Relaxed structures from a DFT study of one W atom on free-standing monolayer 1H-MoSe2 with a vacancy of one Mo and three of its Se neighbours (cut from the upper face)

They can include metastable forms and reference structures, such as a clean host or a free molecule. Learned potentials proposed many of the starting structures, and made any amorphous part.

A slab (Mo26Se51W), relaxed in r2SCAN+rVV10:
78
Lattice="14.8664 8.5831 0 -14.8664 8.5831 0 0 0 17" pbc="T T F"
Se -13.289 7.793 6.721
Se 13.268 7.793 6.721
Se -3.278 13.364 6.827
Se 3.256 13.364 6.827
Se -3.235 1.908 6.909
Se 3.215 1.908 6.908
Se -4.942 4.744 6.936
Se 4.922 4.744 6.936
Se -6.599 7.619 6.925
Se 6.579 7.619 6.926
Se -9.94 7.657 6.86
Se 9.92 7.656 6.861
Se -8.277 10.482 6.914
Se -4.928 10.477 6.93
Se -1.627 10.46 6.913
Se 1.606 10.46 6.913
Se 4.907 10.477 6.93
Se 8.257 10.482 6.915
Se -6.622 13.341 6.902
Se 6.602 13.341 6.901
Se -0.011 13.406 6.861
Se -1.591 4.618 6.983
Se 1.57 4.618 6.983
Se -3.277 7.572 6.961
Se -0.01 7.561 6.986
Se 3.257 7.572 6.961
Mo -1.643 14.535 8.4
Mo 1.622 14.534 8.4
Mo -11.652 8.547 8.475
Mo 11.631 8.548 8.476
Mo -3.241 11.48 8.549
Mo -0.01 11.472 8.53
Mo 3.22 11.48 8.549
Mo -4.915 14.311 8.508
Mo 4.894 14.311 8.507
W -0.011 16.867 8.54
Mo -1.542 2.676 8.621
Mo 1.521 2.676 8.62
Mo -3.287 5.646 8.614
Mo -0.01 5.631 8.648
Mo 3.267 5.646 8.613
Mo -6.619 5.705 8.578
Mo 6.598 5.706 8.578
Mo -8.285 8.571 8.559
Mo -4.944 8.563 8.59
Mo -1.648 8.566 8.62
Mo 1.628 8.566 8.62
Mo 4.923 8.564 8.59
Mo 8.264 8.571 8.56
Mo -9.939 11.414 8.58
Mo -6.604 11.438 8.562
Mo 6.584 11.438 8.562
Mo 9.919 11.414 8.581
Se -3.165 13.488 10.13
Se 3.144 13.489 10.13
Se -4.971 4.728 10.246
Se 4.95 4.728 10.246
Se -10.022 7.612 10.163
Se -6.631 7.62 10.229
Se 6.61 7.62 10.23
Se 10.002 7.613 10.164
Se -11.626 10.375 10.204
Se 11.606 10.375 10.205
Se -8.263 10.474 10.22
Se -4.914 10.518 10.21
Se 4.894 10.518 10.21
Se 8.242 10.475 10.22
Se -1.625 10.55 10.228
Se 1.604 10.55 10.228
Se -6.56 13.361 10.199
Se 6.539 13.361 10.199
Se -0.01 1.489 10.274
Se -1.65 4.601 10.266
Se 1.63 4.601 10.266
Se -3.306 7.587 10.257
Se -0.01 7.584 10.279
Se 3.286 7.587 10.257
Se -0.011 14.958 10.279

A slab (Mo26Se51W, net moment 2 μB), relaxed in r2SCAN+rVV10:
78
Lattice="14.8664 8.5831 0 -14.8664 8.5831 0 0 0 17" pbc="T T F"
Se -3.389 13.291 6.729
Se 3.386 13.292 6.729
Se -9.903 7.648 6.84
Se 9.901 7.648 6.84
Se -13.246 7.714 6.77
Se 13.244 7.712 6.769
Se -0.001 13.372 6.84
Se -3.263 1.906 6.867
Se 3.261 1.906 6.868
Se -8.211 4.747 6.873
Se 8.209 4.747 6.873
Se -4.925 4.757 6.919
Se 4.923 4.757 6.92
Se -6.59 7.618 6.906
Se -3.272 7.615 6.949
Se 3.27 7.615 6.949
Se 6.588 7.619 6.906
Se -8.272 10.477 6.893
Se -4.956 10.454 6.901
Se -1.61 10.485 6.93
Se 1.608 10.485 6.93
Se 4.954 10.455 6.901
Se 8.27 10.477 6.892
Se -1.623 4.697 6.951
Se 1.621 4.697 6.951
Se -0.001 7.582 6.991
Mo 11.592 8.541 8.45
Mo -1.841 14.36 8.356
Mo 1.838 14.361 8.356
Mo -11.594 8.541 8.451
Mo -8.271 8.565 8.544
Mo 8.269 8.565 8.543
Mo -6.616 11.43 8.542
Mo 6.614 11.43 8.542
Mo -3.295 11.466 8.522
Mo -0.001 11.547 8.542
Mo 3.293 11.466 8.522
Mo -4.956 14.291 8.475
Mo 4.953 14.292 8.475
Mo -1.696 2.784 8.593
Mo 1.694 2.784 8.594
Mo -0.001 5.633 8.631
Mo -6.592 5.709 8.559
Mo -3.279 5.693 8.593
Mo 3.277 5.694 8.593
Mo 6.59 5.709 8.559
Mo -4.951 8.565 8.58
Mo -1.644 8.589 8.62
Mo 1.643 8.589 8.62
Mo 4.949 8.566 8.58
Mo -9.926 11.41 8.554
Mo 9.924 11.41 8.554
W -0.002 16.238 8.64
Se -0.001 1.359 9.659
Se -3.289 13.421 10.143
Se 3.287 13.421 10.143
Se -0.001 14.16 10.114
Se -4.954 4.729 10.222
Se 4.952 4.73 10.222
Se -9.995 7.587 10.157
Se -6.629 7.616 10.22
Se 6.627 7.616 10.22
Se 9.994 7.587 10.156
Se -11.57 10.35 10.213
Se 11.568 10.349 10.212
Se -8.262 10.47 10.207
Se -4.94 10.507 10.2
Se 4.938 10.508 10.2
Se 8.26 10.47 10.206
Se -1.633 10.586 10.218
Se 1.631 10.587 10.218
Se -6.588 13.352 10.177
Se 6.586 13.352 10.177
Se -1.674 4.647 10.265
Se 1.673 4.647 10.266
Se -3.306 7.617 10.255
Se -0.001 7.596 10.271
Se 3.304 7.617 10.256

A slab (Mo26Se51W, net moment 2 μB), relaxed in r2SCAN+rVV10:
78
Lattice="14.8664 8.5831 0 -14.8664 8.5831 0 0 0 17" pbc="T T F"
Se -1.828 16.042 6.55
Se 9.824 7.604 6.772
Se -3.327 13.263 6.83
Se -0.018 13.303 6.813
Se -2.864 1.842 6.885
Se 3.222 1.976 6.929
Se -8.245 4.788 6.909
Se 4.928 4.771 6.949
Se -6.576 7.627 6.942
Se 6.584 7.634 6.921
Se -9.93 7.697 6.887
Se -8.276 10.486 6.942
Se -4.946 10.464 6.942
Se 4.962 10.489 6.918
Se 8.345 10.499 6.903
Se -6.645 13.32 6.895
Se 3.272 13.367 6.856
Se 1.584 4.72 7.018
Se -4.861 4.754 6.959
Se -1.577 4.812 7.01
Se -3.266 7.623 7.008
Se 0.019 7.625 7.031
Se 3.281 7.615 6.976
Se -1.63 10.466 6.964
Se 1.654 10.486 6.961
Se -13.575 7.953 7.45
W -0.85 0.624 8.045
Mo 11.516 8.392 8.393
Mo -1.689 14.331 8.37
Mo 1.593 14.328 8.429
Mo -9.955 5.77 8.53
Mo 8.29 8.573 8.539
Mo -11.527 8.658 8.545
Mo 6.638 11.444 8.546
Mo -4.949 14.304 8.488
Mo -4.841 2.814 8.568
Mo 4.936 2.863 8.604
Mo -6.576 5.709 8.579
Mo 3.295 5.704 8.635
Mo 6.609 5.723 8.579
Mo -8.257 8.568 8.591
Mo -4.946 8.587 8.624
Mo 4.958 8.592 8.595
Mo -6.605 11.438 8.581
Mo -3.292 11.453 8.585
Mo 0.002 11.49 8.588
Mo 3.316 11.485 8.573
Mo 1.598 2.797 8.66
Mo -1.504 3.024 8.727
Mo -3.259 5.719 8.676
Mo 0.011 5.733 8.716
Mo -1.631 8.605 8.667
Mo 1.67 8.608 8.65
Se 11.674 10.316 10.131
Se -0.045 13.57 10.136
Se -0.012 1.575 10.187
Se -4.937 4.696 10.246
Se -9.951 7.632 10.226
Se 6.645 7.644 10.225
Se 9.986 7.587 10.183
Se -8.255 10.485 10.241
Se 4.98 10.528 10.224
Se 8.327 10.49 10.19
Se -6.569 13.366 10.203
Se 6.58 13.363 10.187
Se -3.249 13.464 10.153
Se 3.221 13.458 10.166
Se 1.676 4.69 10.312
Se 4.98 4.765 10.261
Se -6.607 7.606 10.254
Se 3.333 7.634 10.285
Se -3.306 7.654 10.31
Se 0.033 7.68 10.338
Se -11.587 10.442 10.28
Se -4.946 10.522 10.257
Se -1.635 10.559 10.277
Se 1.671 10.568 10.259
Se -1.629 4.829 10.45

A slab (Mo26Se51W), relaxed in r2SCAN+rVV10:
78
Lattice="14.8664 8.5831 0 -14.8664 8.5831 0 0 0 17" pbc="T T F"
Se 4.901 4.694 6.745
Se 6.627 7.611 6.727
Se 10.047 7.673 6.718
Se -8.332 10.448 6.745
Se -4.943 10.483 6.726
Se -1.632 10.477 6.738
Se 8.277 10.48 6.738
Se -6.586 13.342 6.704
Se -3.18 13.413 6.717
Se -1.303 16.39 6.729
Se -3.187 1.889 6.775
Se -1.596 4.643 6.807
Se 1.579 4.572 6.849
Se -4.958 4.742 6.758
Se 0.003 7.548 6.784
Se -10.099 7.632 6.85
Se -6.656 7.613 6.761
Se -3.299 7.583 6.754
Se 3.285 7.563 6.761
Se -11.875 10.289 6.84
Se 1.648 10.469 6.758
Se 4.937 10.485 6.755
Se 0.062 13.428 6.774
Se 3.241 13.429 6.808
Se 6.557 13.362 6.785
Mo -4.886 14.323 8.338
Mo 3.279 5.647 8.425
Mo -6.619 5.703 8.418
Mo -3.298 5.668 8.42
Mo 6.611 5.685 8.364
Mo 4.96 8.549 8.391
Mo -8.318 8.566 8.425
Mo -4.964 8.57 8.391
Mo -1.651 8.56 8.405
Mo 1.649 8.55 8.418
Mo 8.319 8.566 8.37
Mo 11.769 8.559 8.367
Mo -10.001 11.37 8.408
Mo -6.619 11.433 8.364
Mo 0.002 11.449 8.405
Mo 3.279 11.443 8.421
Mo 6.607 11.423 8.405
Mo 9.936 11.41 8.405
Mo -3.27 11.471 8.37
Mo -1.552 14.46 8.366
Mo -1.554 2.762 8.499
Mo -0.007 5.643 8.473
Mo 4.902 14.305 8.473
Mo 1.632 14.406 8.5
Mo 1.504 2.696 8.578
Mo -11.762 8.506 8.577
W -14.762 8.621 8.567
Se 4.964 4.715 10.038
Se 6.65 7.593 10.02
Se 10.059 7.62 9.997
Se 8.276 10.45 10.047
Se -8.282 10.491 10.038
Se -4.947 10.512 10.019
Se -1.66 10.492 10.047
Se -6.563 13.355 9.997
Se -3.219 13.45 9.997
Se -4.956 4.732 10.068
Se -1.673 4.696 10.114
Se 1.644 4.692 10.138
Se -9.963 7.628 10.138
Se -6.621 7.627 10.059
Se -3.315 7.609 10.053
Se -0.007 7.606 10.08
Se 3.315 7.586 10.059
Se 11.605 10.408 10.062
Se 1.638 10.475 10.069
Se 4.952 10.458 10.053
Se 3.249 13.337 10.114
Se 6.603 13.324 10.08
Se -0.033 13.395 10.063
Se -11.612 10.441 10.169
Se -0.108 1.763 10.295
Se 1.491 16.158 10.296

A slab (Mo26Se51W, net moment 2 μB), relaxed in r2SCAN+rVV10:
78
Lattice="14.8664 8.5831 0 -14.8664 8.5831 0 0 0 17" pbc="T T F"
Se -0.029 13.253 6.64
Se -1.62 16.229 6.744
Se 3.269 13.38 6.837
Se -3.232 1.907 6.922
Se 9.96 7.642 6.925
Se -13.34 7.722 6.937
Se -1.645 10.427 6.875
Se 1.639 10.409 6.853
Se 4.951 10.452 6.921
Se 8.265 10.47 6.942
Se -3.249 13.378 6.867
Se 3.21 1.874 6.996
Se -1.606 4.639 6.984
Se 1.591 4.596 7.015
Se -4.966 4.748 6.966
Se 4.951 4.716 6.994
Se -0.007 7.533 6.966
Se 3.293 7.539 6.959
Se -6.628 7.624 6.988
Se -3.305 7.574 6.969
Se 6.619 7.593 6.96
Se -9.972 7.657 6.973
Se -8.281 10.47 7.002
Se -4.944 10.481 6.967
Se -6.58 13.339 6.972
Se 6.574 13.358 6.962
Mo 0.014 11.473 8.435
Mo 1.42 14.206 8.381
Mo -1.414 14.334 8.368
Mo 11.712 8.586 8.504
Mo 3.245 11.456 8.509
Mo -1.564 2.736 8.646
Mo -0.009 5.628 8.65
Mo 3.281 5.642 8.641
Mo -6.628 5.703 8.627
Mo -3.296 5.659 8.627
Mo 6.627 5.697 8.632
Mo 1.64 8.54 8.585
Mo 4.943 8.548 8.599
W 14.667 8.48 8.599
Mo -11.646 8.567 8.614
Mo -4.944 8.569 8.628
Mo -1.639 8.554 8.598
Mo 8.287 8.571 8.597
Mo -6.586 11.437 8.633
Mo 6.585 11.425 8.588
Mo 9.924 11.41 8.602
Mo -3.221 11.478 8.551
Mo -4.868 14.323 8.575
Mo 4.863 14.316 8.586
Mo 1.526 2.689 8.687
Mo -8.293 8.562 8.653
Mo -9.945 11.406 8.662
Se 3.057 13.386 10.134
Se -3.023 13.481 10.128
Se 10.065 7.645 10.202
Se -4.87 10.522 10.248
Se 1.601 10.546 10.163
Se 4.884 10.501 10.21
Se 8.251 10.474 10.248
Se -1.569 10.561 10.181
Se 6.529 13.338 10.245
Se 1.629 4.633 10.301
Se -4.963 4.725 10.273
Se -1.657 4.652 10.291
Se 4.96 4.743 10.297
Se -10.013 7.594 10.277
Se -6.61 7.611 10.288
Se -3.285 7.6 10.269
Se 0.002 7.591 10.263
Se 3.286 7.598 10.26
Se 6.626 7.624 10.263
Se -11.632 10.411 10.312
Se 11.614 10.415 10.252
Se -8.252 10.478 10.298
Se -6.521 13.368 10.262
Se 0.294 15.427 10.304
Se -0.074 1.645 10.36

A slab (Mo26Se51W, net moment 2 μB), relaxed in r2SCAN+rVV10:
78
Lattice="14.8664 8.5831 0 -14.8664 8.5831 0 0 0 17" pbc="T T F"
Se -13.268 7.78 6.705
Se 13.266 7.78 6.705
Se -0.001 13.404 6.83
Se -3.23 1.899 6.937
Se 3.228 1.899 6.937
Se -8.257 4.772 6.919
Se 8.255 4.772 6.919
Se -6.601 7.635 6.946
Se 6.599 7.635 6.946
Se -9.946 7.669 6.885
Se 9.944 7.669 6.885
Se -8.273 10.495 6.931
Se -4.932 10.489 6.94
Se 4.931 10.489 6.94
Se 8.271 10.495 6.931
Se -3.26 13.383 6.861
Se 3.259 13.383 6.862
Se -1.59 4.631 7.003
Se 1.588 4.631 7.003
Se -4.932 4.76 6.952
Se 4.93 4.76 6.952
Se -3.271 7.596 6.98
Se -0.001 7.575 7.002
Se 3.269 7.596 6.98
Se -1.622 10.495 6.961
Se 1.62 10.495 6.961
Mo -1.602 14.501 8.422
Mo 1.6 14.502 8.422
W -0.001 17.043 8.432
Mo -9.958 5.754 8.526
Mo 9.956 5.754 8.526
Mo -11.678 8.535 8.5
Mo 11.677 8.535 8.5
Mo -1.548 2.681 8.634
Mo 1.547 2.681 8.634
Mo -6.609 5.718 8.594
Mo -3.279 5.665 8.629
Mo 3.277 5.665 8.629
Mo 6.607 5.718 8.594
Mo -8.29 8.59 8.579
Mo -4.944 8.582 8.608
Mo -1.638 8.584 8.635
Mo 1.636 8.584 8.635
Mo 4.942 8.582 8.608
Mo 8.289 8.59 8.579
Mo -9.935 11.426 8.595
Mo -6.601 11.449 8.581
Mo 6.599 11.449 8.581
Mo 9.933 11.426 8.595
Mo -3.271 11.489 8.573
Mo -0.001 11.544 8.591
Mo 3.269 11.489 8.574
Mo -0.001 5.64 8.662
Se -3.19 13.498 10.149
Se 3.188 13.498 10.15
Se -10.029 7.63 10.192
Se -6.631 7.634 10.245
Se 6.63 7.634 10.245
Se 10.027 7.63 10.192
Se -11.619 10.385 10.225
Se 11.617 10.385 10.225
Se -8.263 10.49 10.241
Se -4.927 10.526 10.238
Se 4.926 10.526 10.238
Se 8.261 10.49 10.241
Se -6.556 13.375 10.214
Se 6.554 13.375 10.215
Se -0.001 13.709 10.161
Se -0.001 1.501 10.272
Se -1.642 4.616 10.282
Se 1.64 4.616 10.282
Se -4.958 4.744 10.262
Se 4.957 4.744 10.262
Se -3.298 7.608 10.273
Se -0.001 7.602 10.295
Se 3.296 7.608 10.273
Se -1.634 10.561 10.254
Se 1.633 10.561 10.254

A slab (Mo26Se51W), relaxed in r2SCAN+rVV10:
78
Lattice="14.8664 8.5831 0 -14.8664 8.5831 0 0 0 17" pbc="T T F"
Se -4.903 4.714 6.746
Se -6.629 7.631 6.727
Se -10.048 7.693 6.719
Se -8.279 10.501 6.738
Se 1.631 10.497 6.738
Se 4.941 10.503 6.727
Se 8.33 10.468 6.746
Se 3.179 13.433 6.718
Se 6.584 13.362 6.705
Se 1.3 16.412 6.728
Se 3.186 1.908 6.775
Se -1.581 4.593 6.85
Se 1.595 4.664 6.808
Se 4.955 4.762 6.759
Se 8.307 4.799 6.785
Se -3.287 7.583 6.761
Se -0.005 7.569 6.785
Se 3.297 7.604 6.756
Se 6.654 7.634 6.761
Se 10.096 7.652 6.849
Se 11.873 10.309 6.838
Se -4.939 10.504 6.755
Se -1.649 10.489 6.759
Se -3.243 13.449 6.807
Se -0.062 13.448 6.774
Mo 4.885 14.343 8.338
Mo 4.929 2.847 8.405
Mo -6.613 5.705 8.365
Mo -3.28 5.667 8.426
Mo 3.296 5.689 8.421
Mo 6.616 5.723 8.418
Mo -11.771 8.579 8.367
Mo -8.321 8.586 8.371
Mo -4.962 8.569 8.392
Mo -1.651 8.57 8.419
Mo 1.649 8.581 8.406
Mo 4.962 8.591 8.392
Mo 8.316 8.586 8.426
Mo -6.609 11.443 8.405
Mo 9.999 11.391 8.409
Mo -3.282 11.463 8.421
Mo -0.004 11.469 8.405
Mo 3.268 11.491 8.371
Mo 6.617 11.453 8.365
Mo 1.55 14.482 8.366
Mo 1.553 2.783 8.5
Mo 0.005 5.663 8.473
Mo -4.903 14.326 8.472
Mo -1.634 14.424 8.5
Mo -1.506 2.716 8.576
Mo 11.76 8.526 8.576
W 14.761 8.641 8.569
Se -4.966 4.736 10.039
Se -10.06 7.64 9.997
Se -6.652 7.614 10.021
Se -8.278 10.47 10.048
Se 1.658 10.512 10.048
Se 4.944 10.532 10.021
Se 8.28 10.511 10.038
Se 6.561 13.375 9.998
Se 3.217 13.471 9.997
Se -1.646 4.711 10.138
Se 1.671 4.716 10.115
Se 4.954 4.752 10.069
Se -3.316 7.606 10.06
Se 0.005 7.626 10.081
Se 3.313 7.629 10.054
Se 6.62 7.647 10.06
Se 9.962 7.649 10.137
Se -11.607 10.427 10.063
Se -4.954 10.478 10.053
Se -1.64 10.496 10.068
Se -6.604 13.344 10.08
Se -3.251 13.357 10.114
Se 0.032 13.416 10.063
Se 11.61 10.46 10.169
Se 0.105 1.785 10.295
Se -1.495 16.177 10.295

A slab (Mo26Se51W, net moment 2 μB), relaxed in r2SCAN+rVV10:
78
Lattice="14.8664 8.5831 0 -14.8664 8.5831 0 0 0 17" pbc="T T F"
Se 8.268 4.774 6.729
Se 6.598 7.626 6.745
Se 9.985 7.698 6.734
Se -4.963 10.484 6.745
Se -3.208 13.382 6.734
Se -3.198 1.962 6.787
Se -1.593 4.706 6.844
Se 4.863 4.692 6.783
Se -4.957 4.766 6.794
Se -6.65 7.624 6.801
Se -3.301 7.607 6.78
Se -0.01 7.6 6.823
Se 3.278 7.596 6.801
Se -8.372 10.449 6.783
Se -1.639 10.5 6.777
Se 1.649 10.491 6.793
Se 4.937 10.505 6.78
Se 8.274 10.497 6.778
Se 0.099 13.416 6.787
Se 3.279 13.435 6.843
Se 6.577 13.358 6.823
Se 2.581 1.49 6.884
Se 1.58 4.708 6.858
Se -9.999 7.598 6.858
Se 13.669 7.893 7.338
W 0.782 0.452 8.361
Mo -4.939 2.855 8.446
Mo 6.587 5.701 8.38
Mo 9.969 5.756 8.368
Mo -4.962 8.586 8.421
Mo -1.668 8.592 8.441
Mo 4.954 8.577 8.421
Mo 8.277 8.565 8.407
Mo 11.588 8.648 8.405
Mo -6.636 11.438 8.38
Mo 6.607 11.426 8.442
Mo -3.311 11.469 8.407
Mo 0.003 11.462 8.446
Mo -1.583 14.295 8.405
Mo -1.62 2.845 8.55
Mo 4.847 2.799 8.459
Mo -6.611 5.712 8.459
Mo -3.302 5.71 8.457
Mo -0.007 5.717 8.526
Mo 3.27 5.692 8.479
Mo -8.302 8.57 8.479
Mo 1.641 8.585 8.458
Mo 3.293 11.452 8.456
Mo 1.653 14.342 8.55
Mo 4.947 14.302 8.526
Mo 1.49 2.984 8.645
Mo -11.537 8.382 8.645
Se 8.281 4.781 10.009
Se 9.968 7.629 10.049
Se -3.276 13.402 10.048
Se 4.962 4.723 10.071
Se -4.957 4.754 10.108
Se -6.596 7.637 10.099
Se -3.323 7.639 10.094
Se 3.316 7.636 10.099
Se 6.617 7.598 10.051
Se -0.025 7.671 10.128
Se 11.565 10.444 10.132
Se -8.295 10.519 10.071
Se -4.979 10.515 10.051
Se -1.678 10.512 10.08
Se 1.638 10.497 10.108
Se 4.954 10.47 10.094
Se 8.265 10.458 10.08
Se 6.631 13.309 10.128
Se -0.04 13.377 10.132
Se -0.077 1.828 10.231
Se 3.266 1.886 10.161
Se -1.692 4.755 10.16
Se 3.271 13.324 10.16
Se 1.544 16.186 10.231
Se 1.643 4.86 10.271
Se -9.837 7.576 10.271

A slab (Mo26Se51), relaxed in r2SCAN+rVV10:
77
Lattice="14.8664 8.5831 0 -14.8664 8.5831 0 0 0 17" pbc="T T F"
Se -3.251 1.91 6.78
Se -4.973 4.749 6.793
Se -1.634 4.721 6.805
Se 4.928 4.717 6.797
Se -6.633 7.612 6.788
Se -3.31 7.604 6.778
Se 0 7.558 6.815
Se 3.295 7.583 6.788
Se 6.614 7.606 6.77
Se 9.973 7.664 6.775
Se -8.298 10.459 6.797
Se -4.953 10.474 6.769
Se -1.648 10.459 6.789
Se 1.646 10.451 6.793
Se 4.95 10.465 6.779
Se 8.253 10.476 6.789
Se -6.583 13.344 6.77
Se -3.224 13.354 6.774
Se 0.048 13.362 6.779
Se 3.289 13.357 6.806
Se 6.564 13.354 6.816
Se 1.624 4.656 6.86
Se -10.005 7.629 6.86
Se -11.756 10.358 6.88
Se -1.196 16.452 7.524
Mo -3.311 5.708 8.444
Mo 6.613 5.698 8.423
Mo -1.661 8.55 8.444
Mo -4.963 8.567 8.433
Mo 4.957 8.551 8.433
Mo 8.266 8.559 8.438
Mo 11.569 8.612 8.438
Mo -6.606 11.428 8.422
Mo -3.303 11.429 8.438
Mo -0.005 11.417 8.447
Mo 3.307 11.411 8.444
Mo 6.593 11.42 8.445
Mo 9.904 11.42 8.447
Mo -4.904 14.313 8.418
Mo -1.605 14.26 8.438
Mo -1.722 2.886 8.513
Mo -6.622 5.71 8.452
Mo -0.01 5.651 8.49
Mo 3.294 5.694 8.462
Mo 1.653 8.543 8.453
Mo -8.27 8.556 8.462
Mo -9.952 11.398 8.462
Mo 1.655 14.198 8.514
Mo 4.907 14.299 8.49
Mo 1.662 2.865 8.627
Mo -11.538 8.558 8.626
Se -0.074 1.653 9.745
Se 1.412 16.243 9.745
Se -4.97 4.748 10.099
Se 4.975 4.741 10.093
Se -6.6 7.616 10.108
Se -3.319 7.615 10.1
Se -0.009 7.6 10.11
Se 3.315 7.609 10.108
Se 6.615 7.597 10.087
Se 9.953 7.609 10.09
Se 11.535 10.436 10.144
Se -8.255 10.488 10.093
Se -4.961 10.48 10.086
Se -1.661 10.46 10.097
Se 1.645 10.455 10.099
Se 4.955 10.451 10.1
Se 8.248 10.465 10.097
Se -6.577 13.347 10.064
Se -0.043 13.32 10.145
Se 6.596 13.326 10.11
Se -3.282 13.364 10.09
Se -1.704 4.744 10.155
Se 1.671 4.775 10.197
Se -9.878 7.61 10.196
Se -11.54 10.482 10.231
Se 3.275 13.285 10.155
